Relaxed surfaces of Mn5In2Si (I4/mmm)

Miller indices refer to the conventional cell with roughly a = 4.0 Å, c = 15.5 Å. A slab's termination, or an adsorbate's site, needn't be the most stable one. Unless it was free, the lattice is the bulk crystal's, which may come from another functional.

A (114) slab (8 In, 20 Mn and 4 Si atoms, net moment 14.3 μB), relaxed in r2SCAN with the first 16 atoms held:
32
Lattice="5.8108 0 0 2.9054 9.4839 0 0 0 21.5417" pbc="T T F"
Mn 1.453 0.392 9.466
Mn 4.358 0.392 9.466
In 5.811 2.909 9.579
Mn 5.811 7.63 9.563
In 2.905 3.014 9.661
Si 2.905 7.766 9.669
Mn 4.358 5.538 9.779
Mn 7.263 5.538 9.779
Mn 4.358 8.096 11.762
Mn 7.263 8.096 11.762
In 2.905 1.129 11.876
Mn 2.905 5.849 11.859
In 5.811 1.234 11.957
Si 5.811 5.986 11.965
Mn 1.453 3.758 12.076
Mn 4.358 3.758 12.076
In 2.905 4.711 6.966
In 5.811 4.701 7.064
Mn 1.473 2.092 7.193
Mn 4.338 2.092 7.193
Mn 2.905 9.307 7.266
Si 5.811 9.359 7.415
Mn 4.365 7.178 7.469
Mn 7.257 7.178 7.469
Mn 4.348 6.493 14.05
Mn 7.274 6.493 14.05
Mn 5.811 4.209 14.171
Si 2.905 4.29 14.206
Mn 1.5 2.035 14.366
Mn 4.311 2.035 14.366
In 2.905 8.969 14.541
In 5.811 8.936 14.553

A (114) slab (8 In, 20 Mn and 4 Si atoms, net moment 14.3 μB), relaxed in r2SCAN with the first 16 atoms held:
32
Lattice="5.8108 0 0 2.9054 9.4839 0 0 0 21.5417" pbc="T T F"
In 2.905 4.711 5.716
In 5.811 4.701 5.814
Mn 1.473 2.092 5.943
Mn 4.338 2.092 5.943
Mn 2.905 9.307 6.016
Mn 4.365 7.178 6.219
Mn 7.257 7.178 6.219
Si 5.811 9.359 6.165
Mn 1.453 0.392 8.216
Mn 4.358 0.392 8.216
In 5.811 2.909 8.329
Mn 5.811 7.63 8.313
In 2.905 3.014 8.411
Si 2.905 7.766 8.419
Mn 4.358 5.538 8.529
Mn 7.263 5.538 8.529
Mn 4.355 8.173 10.506
Mn 7.266 8.173 10.506
Mn 2.905 5.937 10.572
In 2.905 1.126 10.737
Si 5.811 6.049 10.672
In 5.811 1.209 10.79
Mn 1.447 3.801 10.793
Mn 4.363 3.801 10.793
Mn 4.351 6.555 12.779
Mn 7.271 6.555 12.779
Mn 5.811 4.27 12.886
Si 2.905 4.354 12.925
Mn 1.499 2.108 13.152
Mn 4.312 2.108 13.152
In 2.905 9.014 13.371
In 5.811 8.979 13.38

A (114) slab with H added as an adsorbate (1 H, 16 In, 40 Mn and 8 Si atoms, net moment 28.8 μB), relaxed in r2SCAN with the first 32 atoms held:
65
Lattice="2.9054 9.4839 0 -11.6216 0 0 0 0 21.5417" pbc="T T F"
In -5.811 8.936 5.739
In 0 8.936 5.739
In -8.716 8.969 5.751
In -2.905 8.969 5.751
Mn -10.122 2.035 5.926
Mn -7.31 2.035 5.926
Mn -4.311 2.035 5.926
Mn -1.5 2.035 5.926
Mn -5.811 4.209 6.12
Mn 0 4.209 6.12
Si -8.716 4.29 6.085
Si -2.905 4.29 6.085
Mn -7.274 6.493 6.242
Mn -4.348 6.493 6.242
Mn -1.463 6.493 6.242
Mn 1.463 6.493 6.242
Mn -10.169 3.758 8.216
Mn -7.263 3.758 8.216
Mn -4.358 3.758 8.216
Mn -1.453 3.758 8.216
In -5.811 1.234 8.335
In 0 1.234 8.335
Si -5.811 5.986 8.327
Si 0 5.986 8.327
In -8.716 1.129 8.416
In -2.905 1.129 8.416
Mn -8.716 5.849 8.433
Mn -2.905 5.849 8.433
Mn -7.263 8.096 8.529
Mn -4.358 8.096 8.529
Mn -1.453 8.096 8.529
Mn 1.453 8.096 8.529
Mn -7.252 5.459 10.495
Mn -4.366 5.468 10.492
Mn -1.442 5.462 10.499
Mn 1.44 5.455 10.497
Si -8.721 7.671 10.621
Si -2.901 7.684 10.62
In -8.714 3.027 10.727
In -2.907 3.034 10.728
Mn -5.816 7.567 10.707
Mn 0.005 7.568 10.71
Mn -10.193 0.34 10.767
Mn -7.239 0.341 10.794
Mn -4.379 0.345 10.791
Mn -1.432 0.343 10.764
In -5.81 2.944 10.759
In 0 2.942 10.776
Mn -7.263 7.1 12.8
Mn -4.372 7.11 12.796
Mn -1.432 7.093 12.804
Mn 1.446 7.08 12.806
Si -5.838 9.286 12.824
Si 0.029 9.283 12.826
Mn -8.724 9.216 12.983
Mn -2.897 9.195 13.025
Mn -10.162 1.996 13.11
Mn -7.306 2.023 13.102
Mn -4.314 2.027 13.101
Mn -1.46 2.001 13.111
In -0.001 4.634 13.31
In -5.81 4.676 13.262
In -8.713 4.638 13.414
In -2.908 4.652 13.408
H -5.809 1.297 13.958

A (114) slab with H added as an adsorbate (1 H, 16 In, 40 Mn and 8 Si atoms, net moment 28.4 μB), relaxed in r2SCAN with the first 32 atoms held:
65
Lattice="2.9054 9.4839 0 -11.6216 0 0 0 0 21.5417" pbc="T T F"
In -8.716 4.711 5.716
In -2.905 4.711 5.716
In -5.811 4.701 5.814
In 0 4.701 5.814
Mn -10.149 2.092 5.943
Mn -7.283 2.092 5.943
Mn -4.338 2.092 5.943
Mn -1.473 2.092 5.943
Mn -8.716 9.307 6.016
Mn -2.905 9.307 6.016
Mn -7.257 7.178 6.219
Mn -4.365 7.178 6.219
Mn -1.446 7.178 6.219
Mn 1.446 7.178 6.219
Si -5.811 9.359 6.165
Si 0 9.359 6.165
Mn -10.169 0.392 8.216
Mn -7.263 0.392 8.216
Mn -4.358 0.392 8.216
Mn -1.453 0.392 8.216
In -5.811 2.909 8.329
In 0 2.909 8.329
Mn -5.811 7.63 8.313
Mn 0 7.63 8.313
In -8.716 3.014 8.411
In -2.905 3.014 8.411
Si -8.716 7.766 8.419
Si -2.905 7.766 8.419
Mn -7.263 5.538 8.529
Mn -4.358 5.538 8.529
Mn -1.453 5.538 8.529
Mn 1.453 5.538 8.529
Mn -7.268 8.181 10.52
Mn -4.355 8.179 10.52
Mn -1.456 8.179 10.507
Mn 1.457 8.181 10.506
Mn -8.708 5.944 10.582
Mn -2.914 5.941 10.585
In -8.715 1.144 10.713
In -2.905 1.13 10.725
Si -5.811 6.051 10.651
Si 0 6.059 10.678
In -5.811 1.2 10.782
In 0.001 1.215 10.794
Mn -10.178 3.81 10.784
Mn -7.255 3.798 10.782
Mn -4.366 3.791 10.783
Mn -1.446 3.802 10.786
Mn -7.268 6.564 12.792
Mn -4.355 6.56 12.793
Mn -1.465 6.56 12.786
Mn 1.463 6.563 12.784
Mn -5.807 4.296 12.861
Mn -0.004 4.28 12.882
Si -8.725 4.366 12.903
Si -2.9 4.36 12.904
Mn -10.119 2.133 13.138
Mn -7.302 2.14 13.134
Mn -4.321 2.123 13.139
Mn -1.503 2.115 13.144
In -5.809 9.043 13.331
In -8.713 9.014 13.366
In -2.908 9.014 13.365
In -0.001 8.99 13.365
H -5.813 5.882 13.762

A (114) slab with H added as an adsorbate (1 H, 16 In, 40 Mn and 8 Si atoms, net moment 28.2 μB), relaxed in r2SCAN with the first 32 atoms held:
65
Lattice="2.9054 9.4839 0 -11.6216 0 0 0 0 21.5417" pbc="T T F"
In -5.811 8.936 5.739
In 0 8.936 5.739
In -8.716 8.969 5.751
In -2.905 8.969 5.751
Mn -10.122 2.035 5.926
Mn -7.31 2.035 5.926
Mn -4.311 2.035 5.926
Mn -1.5 2.035 5.926
Mn -5.811 4.209 6.12
Mn 0 4.209 6.12
Si -8.716 4.29 6.085
Si -2.905 4.29 6.085
Mn -7.274 6.493 6.242
Mn -4.348 6.493 6.242
Mn -1.463 6.493 6.242
Mn 1.463 6.493 6.242
Mn -10.169 3.758 8.216
Mn -7.263 3.758 8.216
Mn -4.358 3.758 8.216
Mn -1.453 3.758 8.216
In -5.811 1.234 8.335
In 0 1.234 8.335
Si -5.811 5.986 8.327
Si 0 5.986 8.327
In -8.716 1.129 8.416
In -2.905 1.129 8.416
Mn -8.716 5.849 8.433
Mn -2.905 5.849 8.433
Mn -7.263 8.096 8.529
Mn -4.358 8.096 8.529
Mn -1.453 8.096 8.529
Mn 1.453 8.096 8.529
Mn -7.264 5.472 10.534
Mn -4.368 5.469 10.5
Mn -1.441 5.473 10.501
Mn 1.451 5.478 10.529
Si -8.719 7.696 10.614
Si -2.904 7.685 10.626
In -8.719 3.011 10.699
In -2.904 3.035 10.716
Mn -5.819 7.572 10.724
Mn 0.007 7.579 10.725
Mn -10.189 0.346 10.775
Mn -7.243 0.341 10.765
Mn -4.377 0.351 10.767
Mn -1.434 0.356 10.776
In -5.811 2.947 10.767
In 0 2.953 10.765
Mn -7.257 7.143 12.84
Mn -4.369 7.124 12.818
Mn -1.439 7.126 12.819
Mn 1.443 7.142 12.843
Si -5.8 9.316 12.817
Si -0.009 9.327 12.819
Mn -2.901 9.246 12.979
Mn -8.722 9.288 12.967
Mn -10.151 2.027 13.104
Mn -7.272 2.016 13.096
Mn -4.347 2.037 13.1
Mn -1.473 2.05 13.108
In -8.714 4.598 13.321
In -5.816 4.674 13.286
In 0.005 4.672 13.282
In -2.907 4.671 13.374
H -8.718 7.668 13.877

A (114) slab with N added as an adsorbate (16 In, 40 Mn, 1 N and 8 Si atoms, net moment 26.5 μB), relaxed in r2SCAN with the first 32 atoms held:
65
Lattice="2.9054 9.4839 0 -11.6216 0 0 0 0 21.5417" pbc="T T F"
In -5.811 8.936 5.739
In 0 8.936 5.739
In -8.716 8.969 5.751
In -2.905 8.969 5.751
Mn -10.122 2.035 5.926
Mn -7.31 2.035 5.926
Mn -4.311 2.035 5.926
Mn -1.5 2.035 5.926
Mn -5.811 4.209 6.12
Mn 0 4.209 6.12
Si -8.716 4.29 6.085
Si -2.905 4.29 6.085
Mn -7.274 6.493 6.242
Mn -4.348 6.493 6.242
Mn -1.463 6.493 6.242
Mn 1.463 6.493 6.242
Mn -10.169 3.758 8.216
Mn -7.263 3.758 8.216
Mn -4.358 3.758 8.216
Mn -1.453 3.758 8.216
In -5.811 1.234 8.335
In 0 1.234 8.335
Si -5.811 5.986 8.327
Si 0 5.986 8.327
In -8.716 1.129 8.416
In -2.905 1.129 8.416
Mn -8.716 5.849 8.433
Mn -2.905 5.849 8.433
Mn -7.263 8.096 8.529
Mn -4.358 8.096 8.529
Mn -1.453 8.096 8.529
Mn 1.453 8.096 8.529
Mn -7.258 5.466 10.491
Mn -4.364 5.477 10.493
Mn -1.442 5.468 10.503
Mn 1.442 5.459 10.501
Si -8.725 7.677 10.615
Si -2.896 7.68 10.64
Mn -1.425 0.355 10.75
In -8.712 3.025 10.74
In -2.911 3.037 10.737
Mn -5.82 7.571 10.717
Mn 0.008 7.578 10.716
Mn -10.204 0.346 10.753
Mn -7.25 0.348 10.784
Mn -4.368 0.357 10.775
In -5.811 2.951 10.754
In -0.001 2.95 10.761
Mn -7.283 7.109 12.808
Mn -1.439 7.141 12.809
Mn 1.446 7.083 12.817
Mn -4.351 7.172 12.802
Si -5.878 9.318 12.785
Si 0.06 9.315 12.786
Mn -2.889 9.239 12.92
Mn -8.728 9.23 12.976
Mn -10.174 2.015 13.096
Mn -7.307 1.999 13.139
Mn -4.314 2.015 13.137
Mn -1.454 2.023 13.099
In -5.805 4.715 13.207
In -0.005 4.65 13.288
In -8.708 4.638 13.413
In -2.912 4.667 13.393
N -5.806 1.208 13.926

A (114) slab with N added as an adsorbate (16 In, 40 Mn, 1 N and 8 Si atoms, net moment 28.1 μB), relaxed in r2SCAN with the first 32 atoms held:
65
Lattice="2.9054 9.4839 0 -11.6216 0 0 0 0 21.5417" pbc="T T F"
In -8.716 4.711 5.716
In -2.905 4.711 5.716
In -5.811 4.701 5.814
In 0 4.701 5.814
Mn -10.149 2.092 5.943
Mn -7.283 2.092 5.943
Mn -4.338 2.092 5.943
Mn -1.473 2.092 5.943
Mn -8.716 9.307 6.016
Mn -2.905 9.307 6.016
Mn -7.257 7.178 6.219
Mn -4.365 7.178 6.219
Mn -1.446 7.178 6.219
Mn 1.446 7.178 6.219
Si -5.811 9.359 6.165
Si 0 9.359 6.165
Mn -10.169 0.392 8.216
Mn -7.263 0.392 8.216
Mn -4.358 0.392 8.216
Mn -1.453 0.392 8.216
In -5.811 2.909 8.329
In 0 2.909 8.329
Mn -5.811 7.63 8.313
Mn 0 7.63 8.313
In -8.716 3.014 8.411
In -2.905 3.014 8.411
Si -8.716 7.766 8.419
Si -2.905 7.766 8.419
Mn -7.263 5.538 8.529
Mn -4.358 5.538 8.529
Mn -1.453 5.538 8.529
Mn 1.453 5.538 8.529
Mn -7.263 8.178 10.504
Mn -4.348 8.176 10.502
Mn -1.457 8.195 10.491
Mn 1.45 8.193 10.496
Mn -8.734 5.944 10.574
Mn -2.884 5.941 10.569
Si -5.818 6.066 10.675
Si 0.006 6.071 10.653
In -8.704 1.132 10.757
In -2.915 1.149 10.759
In -5.81 1.241 10.831
In 0.003 1.2 10.769
Mn -10.19 3.794 10.759
Mn -7.257 3.809 10.816
Mn -4.371 3.823 10.83
Mn -1.42 3.798 10.761
Mn -7.275 6.546 12.782
Mn -4.364 6.508 12.771
Mn -1.429 6.568 12.758
Mn 1.446 6.593 12.771
Mn -5.844 4.254 12.854
Mn 0.015 4.281 12.871
Si -8.799 4.373 12.855
Si -2.805 4.37 12.855
Mn -10.151 2.101 13.121
Mn -1.462 2.106 13.123
Mn -7.373 2.114 13.303
Mn -4.246 2.144 13.305
In -2.914 8.937 13.291
In -8.711 9.01 13.361
In -5.803 8.982 13.396
In -0.011 9.014 13.409
N -5.817 2.89 13.979

A (114) slab (16 In, 40 Mn and 8 Si atoms, net moment 28.6 μB), relaxed in r2SCAN with the first 32 atoms held:
64
Lattice="2.9054 9.4839 0 -11.6216 0 0 0 0 21.5417" pbc="T T F"
In -5.811 8.936 5.739
In 0 8.936 5.739
In -8.716 8.969 5.751
In -2.905 8.969 5.751
Mn -10.122 2.035 5.926
Mn -7.31 2.035 5.926
Mn -4.311 2.035 5.926
Mn -1.5 2.035 5.926
Mn -5.811 4.209 6.12
Mn 0 4.209 6.12
Si -8.716 4.29 6.085
Si -2.905 4.29 6.085
Mn -7.274 6.493 6.242
Mn -4.348 6.493 6.242
Mn -1.463 6.493 6.242
Mn 1.463 6.493 6.242
Mn -10.169 3.758 8.216
Mn -7.263 3.758 8.216
Mn -4.358 3.758 8.216
Mn -1.453 3.758 8.216
In -5.811 1.234 8.335
In 0 1.234 8.335
Si -5.811 5.986 8.327
Si 0 5.986 8.327
In -8.716 1.129 8.416
In -2.905 1.129 8.416
Mn -8.716 5.849 8.433
Mn -2.905 5.849 8.433
Mn -7.263 8.096 8.529
Mn -4.358 8.096 8.529
Mn -1.453 8.096 8.529
Mn 1.453 8.096 8.529
Mn -7.252 5.468 10.503
Mn -4.368 5.465 10.503
Mn -1.443 5.466 10.505
Mn 1.441 5.468 10.5
Si -8.717 7.687 10.623
Si -2.907 7.687 10.626
In -8.717 3.035 10.719
In -2.905 3.034 10.721
Mn -5.806 7.575 10.717
Mn -0.003 7.575 10.714
Mn -10.189 0.346 10.772
Mn -4.377 0.349 10.771
Mn -1.433 0.347 10.772
Mn -7.244 0.353 10.769
In -5.81 2.944 10.77
In 0 2.943 10.771
Mn -7.253 7.12 12.81
Mn -4.367 7.115 12.818
Mn -1.442 7.119 12.814
Mn 1.44 7.118 12.811
Si -5.807 9.31 12.826
Si 0 9.308 12.827
Mn -8.717 9.242 12.996
Mn -2.908 9.245 12.986
Mn -10.155 2.023 13.105
Mn -7.28 2.028 13.105
Mn -4.342 2.024 13.105
Mn -1.467 2.023 13.107
In -5.811 4.652 13.294
In 0 4.655 13.301
In -8.715 4.671 13.379
In -2.906 4.667 13.387
